Relaxed crystal structures

Pd2Si (P-62m), relaxed in PBEsol:
{"group": "P-62m", "cell": {"a": 6.46, "c": 3.454}, "sites": [["Pd", "3f", 0.3935, 0, 0], ["Pd", "3g", 0.7348, 0, 0.5], ["Si", "1a", 0, 0, 0], ["Si", "2d", "1/3", "2/3", 0.5]]}

Pd7In5 (C2/m), relaxed in r2SCAN:
{"group": "C2/m", "cell": {"a": 7.601, "b": 4.609, "c": 12.392, "beta": 100.35}, "sites": [["Pd", "2a", 0, 0, 0], ["Pd", "4i", 0.1794, 0, 0.5831], ["Pd", "4i", 0.2517, 0, 0.8351], ["Pd", "4i", 0.4559, 0, 0.2862], ["In", "2d", 0, 0.5, 0.5], ["In", "4i", 0.1162, 0, 0.2957], ["In", "4i", 0.3607, 0, 0.0723]]}
